Relaxed structures: Pm-3m YB6(110) on P4132 Mo3Al2C(110)

3 cells of YB6(110) on 1 of Mo3Al2C(110), with [1-11] along [001]; the film is strained by −3.3% and −3.3% in the plane and +2.5% along its normal. The learned potential PET-MAD placed the film on the substrate, for up to three pairs of terminations. DFT then relaxed up to 6 Å on each side of the interface, with the rest of the substrate held and the rest of the film rigid, and the same atoms of each slab alone.

The interface (24 Al, 72 B, 12 C, 36 Mo and 12 Y atoms), relaxed in r2SCAN+rVV10:
156
Lattice="6.8465 0 0 0 9.6824 0 0 0 38.4" pbc="T T F"
Al 6.145 4.744 6.634
Al 5.853 7.409 6.631
Mo 4.864 0.358 6.995
Mo 0.249 2.083 6.987
Al 3.029 2.424 7.577
Al 2.086 9.668 7.577
Mo 3.639 5.157 7.749
Mo 1.493 6.935 7.747
Al 1.228 4.218 8.28
Al 3.908 7.885 8.273
C 6.001 1.196 8.428
Mo 5.482 3.271 8.842
Mo 6.506 8.816 8.871
Mo 5.982 6.049 9.184
Mo 4.253 0.754 9.582
Mo 0.875 1.663 9.597
C 4.273 4.843 9.646
C 0.869 7.24 9.645
Mo 2.575 6.049 10.133
Mo 2.041 8.855 10.449
Mo 3.098 3.241 10.454
C 2.567 1.209 10.809
Al 0.487 4.178 10.791
Al 4.65 7.926 10.789
Al 5.602 2.423 11.471
Al 6.379 9.681 11.474
Mo 4.798 5.234 11.667
Mo 0.334 6.875 11.663
Mo 3.755 0.37 12.39
Mo 1.38 2.05 12.39
Al 2.169 4.841 12.584
Al 2.966 7.262 12.584
Al 3.881 3.067 13.23
C 5.991 6.051 13.23
Al 1.254 9.036 13.23
Mo 6.515 4.001 13.601
Mo 5.467 8.102 13.601
Mo 5.991 1.21 13.971
C 4.279 0 14.441
C 0.856 2.421 14.441
Mo 4.279 5.582 14.441
Mo 0.856 6.521 14.441
Mo 2.567 1.21 14.91
Mo 3.067 8.112 15.202
Mo 2.035 4.013 15.263
Al 4.668 3.088 15.649
C 2.562 6.062 15.638
Al 0.443 8.998 15.636
Al 6.425 4.792 16.363
Al 5.645 7.215 16.36
Mo 4.784 0.37 16.455
Mo 0.276 2.004 16.462
Mo 3.794 5.207 17.232
Mo 1.428 6.778 17.277
Al 2.112 0.016 17.395
Al 2.908 2.481 17.39
Al 3.798 7.901 17.982
Al 1.265 4.287 18.244
C 5.908 1.284 18.262
Mo 6.43 9.04 18.305
Mo 5.501 3.267 18.526
Mo 3.981 0.821 19.162
Mo 1.055 1.726 19.222
C 4.348 4.97 19.167
Mo 6.012 6.316 19.17
C 1.273 6.266 19.316
Mo 1.589 8.385 19.753
Mo 3.186 3.362 20.114
Al 4.521 8.265 20.322
B 5.165 4.617 20.441
Mo 3.018 6.02 20.373
C 2.653 1.45 20.653
Al 0.43 3.897 20.768
B 0.755 6.438 20.836
B 5.212 3.026 20.975
B 6.488 7.711 20.962
B 1.392 0.531 21.105
B 3.025 9.668 21.11
B 2.885 4.456 22.051
B 1.471 5.614 22.116
B 6.051 2.367 22.248
B 0.566 1.293 22.306
B 5.457 8.063 22.277
B 3.935 9.004 22.336
B 3.03 6.059 22.871
B 3.949 7.37 22.97
Y 3.379 1.953 23.066
B 0.638 2.875 23.08
B 1.518 4.191 23.075
Y 5.703 5.189 23.102
Y 1.192 8.378 23.082
B 6.075 0.994 23.283
B 5.225 9.379 23.342
B 3.007 4.638 23.849
B 1.61 5.688 23.893
B 0.672 1.467 24.035
B 6.136 2.492 24.02
B 5.266 7.824 23.994
B 3.82 8.744 24.031
B 1.577 0.828 25.212
B 5.272 3.099 25.22
B 3.844 4.071 25.164
B 0.757 6.292 25.183
B 6.157 7.243 25.202
B 2.953 9.45 25.213
B 2.985 1.282 26.05
B 3.876 2.591 26.051
B 5.233 4.547 26.081
B 6.187 5.798 26.077
B 0.682 7.754 26.079
B 1.573 9.047 26.102
Y 5.71 0.351 26.184
Y 1.136 3.552 26.175
Y 3.418 6.784 26.29
B 1.576 0.826 26.952
B 5.265 3.064 26.957
B 3.858 4.054 26.952
B 0.701 6.292 26.957
B 6.14 7.281 26.952
B 2.983 9.519 26.957
B 0.708 1.442 28.161
B 6.137 2.445 28.162
B 2.99 4.669 28.161
B 1.573 5.672 28.162
B 5.272 7.897 28.161
B 3.855 8.9 28.162
B 6.16 0.974 29.015
B 0.683 2.911 29.016
B 1.596 4.202 29.015
B 2.965 6.139 29.016
B 3.878 7.429 29.015
B 5.247 9.366 29.016
Y 3.438 1.952 29.184
Y 5.72 5.18 29.184
Y 1.156 8.407 29.184
B 0.723 1.431 29.912
B 6.121 2.455 29.911
B 3.005 4.659 29.912
B 1.557 5.683 29.911
B 5.288 7.886 29.912
B 3.839 8.91 29.911
B 1.543 0.853 31.211
B 5.299 3.034 31.208
B 3.825 4.081 31.211
B 0.734 6.261 31.208
B 6.107 7.308 31.211
B 3.017 9.489 31.208
Y 5.694 0.334 31.525
Y 1.13 3.561 31.525
Y 3.412 6.789 31.525
B 2.983 1.318 31.874
B 3.863 2.567 31.874
B 5.265 4.545 31.874
B 6.145 5.795 31.874
B 0.701 7.773 31.874
B 1.58 9.022 31.874

The strained slab of Pm-3m YB6(110) alone (72 B and 12 Y atoms), relaxed in r2SCAN+rVV10:
84
Lattice="6.8465 0 0 0 9.6824 0 0 0 24" pbc="T T F"
B 5.769 5.063 6.564
B 0.455 5.806 6.712
B 1.514 0.677 6.758
B 6.057 6.717 6.835
B 2.713 9.483 6.801
B 4.785 3.792 7.12
B 0.44 1.48 7.632
B 1.76 5.342 7.58
B 5.204 7.751 7.75
B 3.763 8.709 7.728
B 3.223 4.377 7.801
B 5.863 2.6 7.852
Y 1.035 8.048 8.145
Y 3.279 1.733 8.504
B 5.947 0.991 8.589
B 0.601 2.832 8.636
B 3.026 5.944 8.589
B 5.137 9.297 8.579
B 1.682 3.993 8.656
B 3.844 7.296 8.692
Y 5.666 5.174 9.114
B 1.601 5.522 9.443
B 0.562 1.336 9.46
B 5.259 7.858 9.525
B 3.807 8.771 9.532
B 6.08 2.388 9.588
B 2.991 4.541 9.572
B 1.534 0.752 10.701
B 0.736 6.227 10.716
B 2.963 9.457 10.748
B 5.257 3.011 10.812
B 3.854 4.012 10.818
B 6.161 7.259 10.752
B 2.943 1.261 11.605
B 6.175 5.776 11.649
B 0.704 7.7 11.628
B 1.587 9.004 11.643
Y 5.707 0.282 11.657
B 3.873 2.541 11.664
Y 1.155 3.502 11.729
B 5.254 4.49 11.682
Y 3.398 6.771 11.743
B 1.577 0.787 12.514
B 5.267 3.025 12.519
B 3.859 4.014 12.514
B 0.703 6.252 12.519
B 6.142 7.242 12.514
B 2.985 9.479 12.519
B 0.71 1.402 13.724
B 6.139 2.405 13.724
B 2.992 4.63 13.724
B 1.574 5.633 13.724
B 5.274 7.857 13.724
B 3.856 8.86 13.724
B 6.162 0.935 14.577
B 0.685 2.872 14.578
B 1.597 4.162 14.577
B 2.967 6.099 14.578
B 3.88 7.389 14.577
B 5.249 9.327 14.578
Y 3.44 1.913 14.747
Y 5.722 5.14 14.747
Y 1.158 8.368 14.747
B 0.725 1.392 15.474
B 6.123 2.416 15.474
B 3.007 4.619 15.474
B 1.558 5.643 15.474
B 5.289 7.847 15.474
B 3.841 8.871 15.474
B 1.544 0.814 16.773
B 5.301 2.994 16.771
B 3.827 4.041 16.773
B 0.736 6.222 16.771
B 6.109 7.269 16.773
B 3.018 9.449 16.771
Y 5.696 0.294 17.087
Y 1.132 3.522 17.087
Y 3.414 6.749 17.087
B 2.985 1.278 17.437
B 3.864 2.528 17.436
B 5.267 4.506 17.437
B 6.147 5.755 17.436
B 0.703 7.733 17.437
B 1.582 8.983 17.436

The interface (24 Al, 72 B, 12 C, 36 Mo and 12 Y atoms), relaxed in r2SCAN+rVV10:
156
Lattice="6.8465 0 0 0 9.6824 0 0 0 38.4" pbc="T T F"
C 5.99 1.207 6.632
Al 1.242 4.086 6.61
Al 3.891 8.02 6.612
Mo 5.524 3.245 7.213
Mo 6.459 8.863 7.217
Mo 5.994 6.051 7.466
C 4.216 4.787 7.67
C 0.919 7.316 7.669
Mo 4.398 0.744 7.852
Mo 0.73 1.681 7.854
Mo 2.568 6.05 8.117
Mo 3.127 3.223 8.646
Mo 2.013 8.874 8.64
C 2.564 1.211 8.839
Al 0.488 4.198 9.014
Al 4.652 7.91 9.014
Al 5.604 2.427 9.709
Al 6.377 9.681 9.71
Mo 4.811 5.228 9.801
Mo 0.325 6.886 9.799
Mo 3.74 0.426 10.557
Mo 1.392 2.001 10.556
Al 2.192 4.852 10.739
Al 2.947 7.252 10.741
Al 3.871 3.083 11.407
C 5.992 6.051 11.382
Al 1.267 9.024 11.407
Mo 6.515 4.001 11.761
Mo 5.467 8.102 11.761
Mo 5.991 1.21 12.131
C 4.279 0 12.601
C 0.856 2.421 12.601
Mo 4.279 5.582 12.601
Mo 0.856 6.521 12.601
Mo 2.567 1.21 13.07
Mo 2.043 4.001 13.441
Mo 3.091 8.102 13.441
Al 4.678 3.067 13.811
C 2.567 6.051 13.811
Al 0.457 9.036 13.811
Al 6.389 4.841 14.458
Al 5.592 7.262 14.458
Mo 4.803 0.37 14.651
Mo 0.332 2.05 14.651
Mo 3.755 5.204 15.383
Mo 1.379 6.8 15.408
Al 2.931 2.42 15.546
Al 2.174 9.651 15.61
C 5.973 1.252 16.183
Al 1.188 4.159 16.339
Al 3.931 7.903 16.279
Mo 5.46 3.301 16.563
Mo 6.576 8.881 16.679
Mo 6.1 6.088 16.962
Mo 4.362 0.746 17.439
C 4.289 4.949 17.393
Mo 0.806 1.654 17.459
C 0.942 7.441 17.513
Mo 2.482 6.105 17.829
Mo 3.113 3.241 18.089
C 2.618 1.255 18.552
Mo 1.986 8.951 18.705
Al 4.465 7.96 18.817
Al 0.78 4.358 19.04
Al 5.715 2.619 19.148
Mo 4.94 5.129 19.332
Al 6.335 0.058 19.379
Mo 6.813 7.084 19.467
Mo 3.974 1.001 20.181
Mo 1.35 1.725 20.183
Al 2.46 6.881 20.338
Al 3.288 3.513 20.617
B 1.038 8.693 20.822
B 6.831 3.276 21.008
B 5.011 6.52 21.005
B 6.088 1.675 21.058
B 2.5 9.42 21.088
B 3.764 5.507 21.275
B 1.188 3.703 22.134
B 0.421 7.963 22.227
B 3.538 0.221 22.314
B 5.056 1.251 22.264
B 2.737 4.767 22.32
B 5.889 6.996 22.266
B 3.589 1.866 23.009
B 2.648 3.161 23.011
Y 5.465 4.3 23.027
B 1.303 5.127 23.138
B 0.452 6.454 23.096
Y 0.758 0.859 23.212
Y 3.246 7.355 23.34
B 5.91 8.365 23.258
B 4.927 9.581 23.316
B 1.258 3.615 23.943
B 3.522 0.468 24.034
B 4.933 1.458 23.994
B 2.679 4.575 24.032
B 5.929 6.86 24.037
B 0.487 7.88 24.028
B 5.836 2.043 25.23
B 0.42 3.003 25.211
B 3.588 5.21 25.239
B 5.024 6.221 25.235
B 1.325 8.473 25.262
B 2.692 9.518 25.27
B 1.302 0.255 26.142
B 0.394 1.542 26.104
B 5.899 3.492 26.121
B 4.984 4.77 26.129
Y 0.864 5.739 26.136
B 3.616 6.712 26.102
B 2.717 8.013 26.117
Y 5.451 8.948 26.158
Y 3.154 2.521 26.297
B 5.871 2.02 26.995
B 0.432 3.01 27
B 3.589 5.248 26.995
B 4.996 6.237 27
B 1.306 8.475 26.995
B 2.714 9.465 27
B 3.586 0.402 28.205
B 5.003 1.405 28.205
B 1.303 3.629 28.205
B 2.721 4.632 28.205
B 5.868 6.857 28.205
B 0.439 7.86 28.205
B 3.609 1.872 29.058
B 2.696 3.163 29.059
B 1.327 5.1 29.058
B 0.414 6.39 29.059
B 5.891 8.327 29.058
B 4.978 9.618 29.059
Y 0.887 0.894 29.228
Y 5.451 4.122 29.228
Y 3.169 7.349 29.228
B 3.57 0.391 29.955
B 5.018 1.415 29.955
B 1.287 3.619 29.955
B 2.736 4.643 29.955
B 5.852 6.846 29.955
B 0.454 7.87 29.955
B 5.838 1.993 31.254
B 0.465 3.04 31.252
B 3.556 5.221 31.254
B 5.03 6.268 31.252
B 1.274 8.448 31.254
B 2.747 9.495 31.252
Y 3.143 2.513 31.568
Y 0.861 5.74 31.568
Y 5.425 8.968 31.568
B 1.311 0.279 31.917
B 0.432 1.529 31.918
B 5.876 3.507 31.917
B 4.996 4.756 31.918
B 3.594 6.734 31.917
B 2.714 7.984 31.918

The interface (24 Al, 72 B, 12 C, 36 Mo and 12 Y atoms), relaxed in r2SCAN+rVV10:
156
Lattice="6.8465 0 0 0 9.6824 0 0 0 38.4" pbc="T T F"
Al 2.128 9.587 6.743
Al 2.994 2.52 6.75
Mo 3.496 5.152 6.853
Mo 1.631 6.952 6.851
Al 1.03 4.254 7.193
Al 4.095 7.85 7.201
C 5.988 1.204 7.787
Mo 5.462 3.198 8.023
Mo 6.521 8.898 8.025
Mo 5.983 6.046 8.18
Mo 4.113 0.723 8.442
Mo 1.008 1.7 8.453
C 4.271 4.857 8.673
C 0.863 7.227 8.67
Mo 2.574 6.052 9.204
Mo 3.139 3.249 9.528
Mo 1.997 8.846 9.523
C 2.566 1.209 9.82
Al 0.513 4.152 9.804
Al 4.627 7.955 9.804
Al 5.602 2.434 10.536
Al 6.38 9.674 10.535
Mo 4.812 5.243 10.692
Mo 0.321 6.868 10.686
Mo 3.771 0.411 11.386
Mo 1.364 2.012 11.387
Al 2.157 4.836 11.64
Al 2.98 7.268 11.641
Al 3.881 3.067 12.253
C 5.991 6.051 12.253
Al 1.254 9.036 12.253
Mo 6.515 4.001 12.623
Mo 5.467 8.102 12.623
Mo 5.991 1.21 12.994
C 4.279 0 13.463
C 0.856 2.421 13.463
Mo 4.279 5.582 13.463
Mo 0.856 6.521 13.463
Mo 2.567 1.21 13.933
Mo 2.043 4.001 14.303
Mo 3.091 8.102 14.303
Al 4.678 3.067 14.674
C 2.567 6.051 14.674
Al 0.457 9.036 14.674
Al 6.37 4.844 15.322
Al 5.583 7.28 15.323
Mo 4.789 0.399 15.53
Mo 0.334 2.024 15.535
Mo 1.388 6.847 16.229
Mo 3.751 5.265 16.256
Al 2.185 0.008 16.396
Al 2.99 2.419 16.458
Al 1.253 4.185 17.038
C 5.953 1.227 17.154
Al 3.969 7.977 17.189
Mo 6.556 8.89 17.38
Mo 5.443 3.25 17.495
Mo 5.946 6.063 17.79
C 0.861 7.263 18.199
C 4.273 4.844 18.305
Mo 0.858 1.689 18.35
Mo 4.457 0.78 18.676
Mo 2.598 6.049 18.798
Mo 3.062 3.271 19.024
Mo 2.088 8.848 18.985
Al 0.547 4.201 19.442
C 2.528 1.19 19.597
Al 4.572 7.866 19.778
Al 6.648 9.594 20.11
Al 5.662 2.531 20.218
Mo 5.041 5.005 20.231
Mo 0.279 6.906 20.151
B 3.422 1.665 20.769
B 1.82 5.49 20.82
B 2.616 7.279 20.865
B 4.825 0.695 20.988
B 1.468 8.547 21.088
B 0.202 5.138 21.475
B 2.952 2.879 21.927
B 3.91 7.16 22.046
B 1.599 4.16 22.105
B 5.743 6.164 22.14
B 6.059 0.695 22.171
B 0.747 9.465 22.235
B 3.175 4.387 22.819
B 4.181 5.63 22.842
B 0.668 1.316 23.023
B 1.585 2.618 22.957
B 5.346 7.668 22.974
Y 3.418 0.3 23.122
Y 1.264 6.82 23.227
B 6.219 8.969 23.183
Y 5.884 3.548 23.252
B 3.092 2.948 23.768
B 3.945 7.121 23.809
B 6.174 0.8 23.923
B 1.802 4.069 23.877
B 5.386 6.221 23.894
B 0.766 9.536 23.96
B 5.362 1.421 25.144
B 3.942 2.4 25.081
B 0.893 4.664 25.119
B 6.277 5.651 25.125
B 3.101 7.813 25.078
B 1.696 8.889 25.13
B 3.984 0.944 25.998
Y 1.255 1.935 26.011
B 5.352 2.899 25.974
B 6.303 4.166 25.974
B 0.806 6.123 26.014
B 1.714 7.403 26.001
Y 5.82 8.383 26.021
B 3.11 9.316 25.972
Y 3.559 5.126 26.16
B 5.389 1.421 26.872
B 3.981 2.41 26.867
B 0.825 4.648 26.872
B 6.263 5.638 26.867
B 3.107 7.875 26.872
B 1.699 8.865 26.867
B 6.26 0.801 28.077
B 3.114 3.026 28.077
B 1.696 4.029 28.077
B 5.396 6.253 28.077
B 3.978 7.256 28.077
B 0.832 9.481 28.077
B 0.806 1.268 28.931
B 1.719 2.558 28.93
B 3.089 4.495 28.931
B 4.001 5.786 28.93
B 5.371 7.723 28.931
B 6.284 9.013 28.93
Y 3.562 0.309 29.1
Y 5.844 3.536 29.1
Y 1.28 6.764 29.1
B 6.244 0.812 29.827
B 3.129 3.015 29.827
B 1.68 4.039 29.827
B 5.411 6.243 29.827
B 3.962 7.267 29.827
B 0.847 9.47 29.827
B 5.422 1.391 31.124
B 3.948 2.437 31.127
B 0.858 4.618 31.124
B 6.231 5.665 31.127
B 3.14 7.845 31.124
B 1.666 8.892 31.127
Y 1.254 1.918 31.44
Y 3.536 5.145 31.44
Y 5.818 8.373 31.44
B 3.986 0.924 31.789
B 5.389 2.902 31.79
B 6.268 4.151 31.789
B 0.824 6.129 31.79
B 1.704 7.379 31.789
B 3.107 9.357 31.79
